Relaxed structures from a DFT study of Al on C's site at the stacking fault (4,1) on (0001) in SiC (P63mc); 4H polytype

They can include metastable forms, forms that only their symmetry keeps from distorting, and reference structures, such as a clean host or a free molecule. Many lattices were held, and may come from another functional. Learned potentials proposed many of the starting structures, and made any amorphous part.

A periodic cell with the fault and a point defect at one site (1 Al, 107 C and 108 Si atoms, charge -1), relaxed in r2SCAN:
216
Lattice="9.2277 -5.3276 0 0 10.6552 0 0 0 22.6585" pbc="T T T"
Si 7.646 -2.658 0
Si 0.005 0.003 0.009
Si 6.147 0.003 0.009
Si 9.202 0.035 0
Si 7.733 2.669 0
Si 3.076 5.322 0.009
Si 6.178 5.363 0
Si 1.521 7.952 0
Si 4.631 7.952 0
Si 3.076 -0.268 0.103
Si 1.305 2.798 0.103
Si 4.846 2.798 0.103
C 7.677 -2.66 1.905
C 0.009 0.005 1.913
C 6.143 0.005 1.913
C 9.218 0.009 1.905
C 7.702 2.668 1.905
C 3.076 5.318 1.913
C 6.161 5.337 1.905
C 1.535 7.979 1.905
C 4.617 7.978 1.905
C 3.076 -0.06 1.985
C 1.485 2.694 1.985
C 4.666 2.694 1.985
Si 6.152 -3.552 2.532
Si 7.684 -0.885 2.525
Si 3.076 1.776 2.491
Si 7.695 4.443 2.524
Si 0 7.104 2.532
Si 3.076 7.098 2.525
Si 9.207 -3.547 2.555
Si 4.62 -0.908 2.555
Si 6.172 1.781 2.555
Si 1.523 4.455 2.555
Si 4.628 4.455 2.555
Si 1.532 9.747 2.555
C 6.152 -3.552 4.425
C 9.215 -3.558 4.438
C 4.625 -0.896 4.438
C 7.692 -0.889 4.42
C 3.076 1.776 4.408
C 6.164 1.77 4.438
C 7.687 4.438 4.419
C 1.537 4.453 4.438
C 4.614 4.453 4.438
C 0 7.103 4.425
C 3.076 7.106 4.42
C 1.526 9.76 4.438
Si 3.076 -1.776 5.049
Si 1.538 0.888 5.043
Si 4.613 0.888 5.043
Si 0 3.552 5.049
Si 3.076 3.551 5.043
Si 6.151 3.551 5.049
Si 6.158 -1.778 5.055
Si 7.695 0.883 5.055
Si 9.221 3.549 5.055
Si 1.539 6.222 5.055
Si 4.612 6.222 5.055
Si 7.684 6.21 5.055
C 3.076 -1.776 6.942
C 6.156 -1.778 6.946
C 1.538 0.888 6.939
C 4.613 0.888 6.939
C 7.693 0.884 6.946
C 9.223 3.55 6.946
C 0 3.551 6.942
C 3.076 3.551 6.939
C 6.151 3.551 6.942
C 1.539 6.22 6.947
C 4.613 6.22 6.946
C 7.686 6.212 6.946
Si 6.152 -3.552 7.565
Si 1.536 -0.888 7.558
Si 4.615 -0.888 7.558
Si 7.692 -0.89 7.564
Si -0.001 1.774 7.558
Si 3.076 1.775 7.557
Si 6.152 1.774 7.558
Si 1.539 4.44 7.558
Si 4.613 4.44 7.558
Si 7.687 4.438 7.564
Si 0 7.103 7.565
Si 3.076 7.106 7.564
C 6.152 -3.552 9.448
C 1.537 -0.888 9.444
C 4.614 -0.888 9.444
C 7.691 -0.889 9.448
C 0 1.775 9.444
C 3.076 1.775 9.444
C 6.151 1.775 9.444
C 1.538 4.44 9.445
C 4.613 4.439 9.444
C 7.688 4.439 9.448
C 0 7.103 9.448
C 3.076 7.104 9.448
Si 4.614 -2.663 10.069
Si 7.69 -2.665 10.069
Si 3.076 0 10.067
Si 6.152 -0.001 10.068
Si 1.538 2.663 10.067
Si 4.613 2.663 10.067
Si 7.689 2.662 10.069
Si 0.001 5.327 10.069
Si 3.076 5.328 10.069
Si 6.151 5.327 10.069
Si 1.537 7.992 10.069
Si -0.001 10.655 10.068
C 4.615 -2.663 11.951
C 7.69 -2.665 11.951
C 3.076 0 11.951
C 6.153 -0.001 11.952
C 1.538 2.664 11.951
C 4.614 2.664 11.951
C 7.689 2.662 11.951
C 0.001 5.328 11.951
C 3.076 5.329 11.952
C 6.15 5.328 11.951
C 9.227 5.327 11.952
C 1.537 7.992 11.951
Si 6.154 -1.777 12.577
Si 9.227 -1.776 12.573
Si 1.537 0.887 12.576
Si 4.615 0.887 12.576
Si 7.691 0.886 12.577
Si 3.076 3.552 12.576
Si 6.153 3.552 12.573
Si 9.226 3.551 12.577
Si 1.538 6.217 12.577
Si 4.614 6.217 12.577
Si 7.688 6.214 12.577
Si 3.076 8.878 12.573
C 6.154 -1.778 14.457
C 9.224 -1.774 14.451
C 1.535 0.887 14.457
C 4.616 0.887 14.457
C 7.693 0.886 14.457
C 9.225 3.55 14.457
C 3.076 3.555 14.457
C 6.155 3.554 14.451
C 1.538 6.219 14.457
C 4.614 6.219 14.457
C 7.687 6.214 14.457
C 3.076 8.876 14.451
Si 6.152 -3.552 15.095
Si 9.221 -3.548 15.083
Si 4.613 -0.896 15.083
Si 7.689 -0.888 15.094
Si 3.076 1.776 15.085
Si 6.158 1.78 15.083
Si 1.531 4.443 15.083
Si 4.621 4.443 15.083
Si 7.69 4.44 15.094
Si 0 7.103 15.095
Si 3.076 7.103 15.094
Si 1.538 9.76 15.083
C 6.152 -3.551 16.982
C 9.214 -3.544 16.96
C 4.615 -0.904 16.96
C 7.689 -0.887 16.983
C 3.076 1.776 16.968
C 6.166 1.783 16.96
C 1.525 4.449 16.96
C 4.627 4.449 16.96
C 7.691 4.441 16.982
C 0 7.104 16.982
C 3.076 7.103 16.983
C 1.537 9.752 16.96
Si 7.688 -4.439 17.618
Si 3.076 -1.775 17.616
Si 6.153 -1.777 17.618
Si 1.51 0.872 17.568
Si 4.642 0.872 17.568
Si 7.692 0.888 17.618
Si 0 3.552 17.615
Si 3.076 3.584 17.568
Si 6.152 3.552 17.615
Si 9.227 3.55 17.618
Si 1.537 6.218 17.618
Si 4.615 6.218 17.618
C 1.487 0.859 19.422
C 4.664 0.859 19.422
C 3.076 3.61 19.422
C 3.076 -1.774 19.51
C 6.155 -1.779 19.507
C 7.694 0.887 19.507
C 9.225 3.549 19.507
C 0.001 3.551 19.51
C 6.151 3.551 19.51
C 1.536 6.22 19.507
C 4.615 6.22 19.507
C 7.685 6.215 19.507
Si 3.076 1.776 19.851
Si 6.152 -3.551 20.142
Si 9.227 -3.554 20.139
Si 1.535 -0.887 20.139
Si 4.616 -0.887 20.139
Si 7.688 -0.887 20.144
Si 6.153 1.774 20.139
Si 1.539 4.442 20.139
Si 4.612 4.442 20.139
Si 7.691 4.441 20.144
Si 0 7.104 20.142
Si 3.076 7.102 20.144
C 6.152 -3.551 22.024
C 9.132 -3.554 22.029
C 4.664 -0.969 22.03
C 7.683 -0.884 22.034
Al 3.075 1.776 22.02
C 6.248 1.774 22.029
C 7.696 4.444 22.034
C 1.492 4.524 22.029
C 4.659 4.524 22.029
C 0 7.104 22.024
C 3.076 7.096 22.034
C 1.488 9.686 22.03

A periodic cell with the fault and a point defect at one site (1 Al, 107 C and 108 Si atoms, charge -1), relaxed in r2SCAN:
216
Lattice="9.2277 -5.3276 0 0 10.6552 0 0 0 22.6585" pbc="T T T"
Si 4.622 -2.668 0.002
Si 6.152 0 0
Si 4.606 2.659 0.001
Si 0 5.337 0.001
Si 3.076 5.328 0
C 4.627 -2.671 1.896
C 7.649 -2.577 1.892
Al 0 0 1.903
C 3.172 -0.008 1.892
C 6.152 0 1.894
C 7.635 2.585 1.891
C 4.601 2.657 1.896
C 1.58 2.751 1.892
C 0 5.342 1.896
C 3.076 5.328 1.894
C 6.056 5.32 1.892
C 1.593 7.912 1.891
Si 6.165 -3.559 2.514
Si 4.658 -0.901 2.52
Si 7.68 -0.844 2.52
Si 6.118 1.745 2.52
Si 3.063 1.769 2.514
Si 4.571 4.426 2.52
Si 1.548 4.485 2.52
Si 0 7.118 2.514
Si 3.11 7.073 2.52
Si 1.772 -1.023 2.633
Si 0 2.046 2.633
Si 7.456 4.305 2.633
C 6.159 -3.556 4.412
C 4.626 -0.898 4.421
C 7.693 -0.873 4.42
C 3.069 1.772 4.412
C 6.138 1.771 4.42
C 4.602 4.43 4.42
C 1.536 4.455 4.421
C 0 7.112 4.412
C 3.091 7.098 4.421
C 1.589 -0.917 4.511
C 0 1.834 4.511
C 7.64 4.411 4.511
Si 6.164 -1.776 5.044
Si 4.608 0.878 5.044
Si 7.684 0.898 5.044
Si 3.064 3.552 5.044
Si 1.544 6.226 5.044
Si 4.62 6.205 5.044
Si 7.691 -4.44 5.052
Si 3.107 -1.794 5.09
Si 1.538 0.888 5.052
Si 6.121 3.534 5.09
Si 0 3.588 5.09
Si 0 8.881 5.052
C 6.161 -1.777 6.945
C 4.609 0.881 6.944
C 7.687 0.895 6.944
C 3.068 3.551 6.944
C 1.542 6.223 6.944
C 4.619 6.208 6.945
C 7.69 -4.44 6.951
C 3.099 -1.789 6.975
C 1.539 0.888 6.951
C 6.13 3.539 6.975
C 0 3.578 6.975
C 0.001 8.879 6.951
Si 6.155 -3.554 7.564
Si 1.544 -0.892 7.563
Si 4.624 -0.892 7.573
Si 7.689 -0.878 7.573
Si 0 1.783 7.563
Si 3.073 1.774 7.564
Si 6.144 1.77 7.573
Si 1.539 4.45 7.573
Si 4.605 4.435 7.573
Si 7.684 4.436 7.563
Si 0 7.107 7.564
Si 3.085 7.097 7.573
C 6.152 -3.552 9.453
C 1.54 -0.889 9.453
C 4.619 -0.887 9.459
C 7.687 -0.885 9.459
C 0.001 1.777 9.453
C 3.077 1.776 9.453
C 6.151 1.771 9.459
C 1.542 4.443 9.459
C 4.61 4.441 9.459
C 7.689 4.438 9.453
C 0 7.102 9.453
C 3.078 7.098 9.459
Si 4.615 -2.665 10.076
Si 7.69 -2.664 10.074
Si 0.001 0 10.071
Si 3.077 -0.001 10.074
Si 6.152 0 10.083
Si 1.539 2.664 10.074
Si 4.614 2.663 10.076
Si 7.69 2.663 10.074
Si 0 5.328 10.076
Si 3.076 5.327 10.083
Si 6.152 5.327 10.073
Si 1.539 7.99 10.074
C 4.615 -2.664 11.961
C 7.69 -2.664 11.96
C 0 0 11.959
C 3.076 0 11.96
C 6.152 0 11.966
C 1.538 2.664 11.96
C 4.614 2.663 11.961
C 7.69 2.663 11.96
C 0 5.328 11.961
C 3.076 5.327 11.966
C 6.152 5.327 11.96
C 1.538 7.991 11.96
Si 7.69 -4.44 12.582
Si 3.077 -1.776 12.582
Si 6.152 -1.777 12.583
Si 1.538 0.888 12.582
Si 4.614 0.888 12.583
Si 7.69 0.888 12.583
Si 0 3.552 12.582
Si 3.076 3.551 12.583
Si 6.152 3.551 12.582
Si 1.538 6.216 12.583
Si 4.615 6.215 12.583
Si 0 8.879 12.582
C 7.69 -4.44 14.465
C 3.077 -1.777 14.466
C 6.153 -1.777 14.465
C 1.539 0.888 14.465
C 4.613 0.888 14.465
C 7.69 0.888 14.465
C 0 3.553 14.466
C 3.076 3.551 14.465
C 6.151 3.551 14.466
C 1.538 6.216 14.465
C 4.615 6.215 14.465
C 0 8.879 14.465
Si 6.151 -3.551 15.095
Si 1.539 -0.888 15.094
Si 4.616 -0.887 15.095
Si 7.688 -0.887 15.095
Si 0 1.776 15.094
Si 3.077 1.776 15.095
Si 6.152 1.774 15.095
Si 1.54 4.441 15.095
Si 4.612 4.44 15.095
Si 7.689 4.439 15.094
Si 0 7.102 15.095
Si 3.077 7.101 15.095
C 6.15 -3.551 16.981
C 1.541 -0.889 16.979
C 4.619 -0.887 16.979
C 7.687 -0.884 16.979
C 0 1.78 16.979
C 3.078 1.777 16.981
C 6.15 1.771 16.979
C 1.541 4.444 16.979
C 4.609 4.441 16.979
C 7.687 4.438 16.979
C 0 7.101 16.981
C 3.078 7.099 16.979
Si 7.688 -4.438 17.608
Si 3.087 -1.782 17.602
Si 6.154 -1.776 17.617
Si 1.541 0.89 17.608
Si 4.613 0.886 17.617
Si 7.689 0.89 17.617
Si 6.142 3.546 17.602
Si 0 3.564 17.602
Si 3.074 3.552 17.617
Si 1.539 6.218 17.617
Si 4.616 6.214 17.617
Si 0 8.877 17.608
C 7.688 -4.438 19.488
C 3.098 -1.789 19.474
C 6.158 -1.777 19.506
C 1.54 0.889 19.488
C 4.61 0.883 19.506
C 7.688 0.894 19.506
C 6.13 3.539 19.474
C 0 3.578 19.474
C 3.07 3.551 19.506
C 1.54 6.222 19.506
C 4.618 6.211 19.506
C 0 8.877 19.488
Si 6.158 -3.555 20.138
Si 1.564 -0.903 20.087
Si 4.618 -0.894 20.133
Si 7.693 -0.881 20.133
Si 0 1.806 20.087
Si 3.07 1.772 20.138
Si 6.145 1.775 20.133
Si 1.535 4.447 20.133
Si 4.61 4.434 20.133
Si 7.664 4.425 20.087
Si 0 7.111 20.138
Si 3.084 7.103 20.133
C 1.59 -0.918 21.932
C 0 1.836 21.932
C 7.638 4.41 21.932
C 6.161 -3.557 22.027
C 4.622 -0.895 22.016
C 7.693 -0.877 22.016
C 3.067 1.771 22.027
C 6.142 1.773 22.016
C 4.606 4.433 22.016
C 1.536 4.451 22.016
C 0 7.115 22.027
C 3.087 7.101 22.016
Si 0 0 22.362
Si 7.7 -2.654 22.654
Si 3.08 -0.014 22.654
Si 1.528 2.674 22.654
Si 7.676 2.668 22.654
Si 6.149 5.314 22.654
Si 1.552 7.996 22.654
